Relaxed point defects in Be2SbGaTe2AsAl (R3m)

Each is one defect in a periodic cell, named by the atoms that it adds and removes. Nearby atoms may have rearranged, and its site needn't be the most stable one. Unless it was free, the lattice is the bulk crystal's, which may come from another functional.

Be in place of one Ga atom (Al7As7Be15Ga6Sb7Te14, charge -1), relaxed in r2SCAN+rVV10:
56
Lattice="-10.2205 -3.5405 0 -8.1764 7.081 0 -2.0441 -1.1802 -13.3121" pbc="T T T"
Be -14.313 -1.189 -13.299
Be -10.22 -1.18 -13.289
Be -8.178 2.352 -13.291
Be -10.22 5.89 -13.291
Be -6.134 -1.202 -13.244
Be -16.342 2.366 -13.242
Be -12.285 2.363 -13.243
Sb -14.324 -1.201 -10.869
Sb -10.229 -1.144 -10.857
Sb -8.173 2.361 -10.863
Sb -10.196 5.889 -10.86
Sb -6.125 -1.366 -10.811
Sb -16.205 2.465 -10.81
Sb -12.442 2.45 -10.813
Ga -10.171 -3.531 -9.924
Ga -8.103 -0.011 -9.926
Ga -4.115 -0.031 -9.932
Ga -16.353 0.079 -9.933
Ga -12.281 0.065 -9.928
Ga -10.273 3.504 -9.935
Be -14.308 3.559 -9.812
Te -12.271 -0.008 -7.251
Te -8.177 -0.014 -7.253
Te -14.314 3.53 -7.345
Te -10.222 3.528 -7.257
Te -6.135 3.528 -7.255
Te -10.219 -3.551 -7.249
Te -4.095 -0.015 -7.25
Be -12.265 -2.364 -6.452
Be -8.144 -2.38 -6.456
Be -14.31 1.208 -6.458
Be -12.29 4.699 -6.465
Be -10.217 1.178 -6.446
Be -6.133 1.177 -6.441
Be -8.171 4.716 -6.443
As -12.27 -2.359 -4.202
As -8.175 -2.362 -4.204
As -14.313 1.182 -4.202
As -10.226 1.182 -4.196
As -6.139 1.186 -4.19
As -12.273 4.72 -4.211
As -8.177 4.726 -4.191
Al -10.217 -1.176 -3.465
Al -6.131 -1.173 -3.459
Al -12.268 2.37 -3.458
Al -4.087 2.368 -3.452
Al -10.225 5.907 -3.461
Al -16.344 2.371 -3.446
Al -8.182 2.373 -3.447
Te -10.222 -1.194 -0.786
Te -6.14 -1.188 -0.784
Te -12.273 2.347 -0.783
Te -4.097 2.333 -0.766
Te -16.345 2.352 -0.761
Te -8.197 2.359 -0.763
Te -10.228 5.887 -0.785
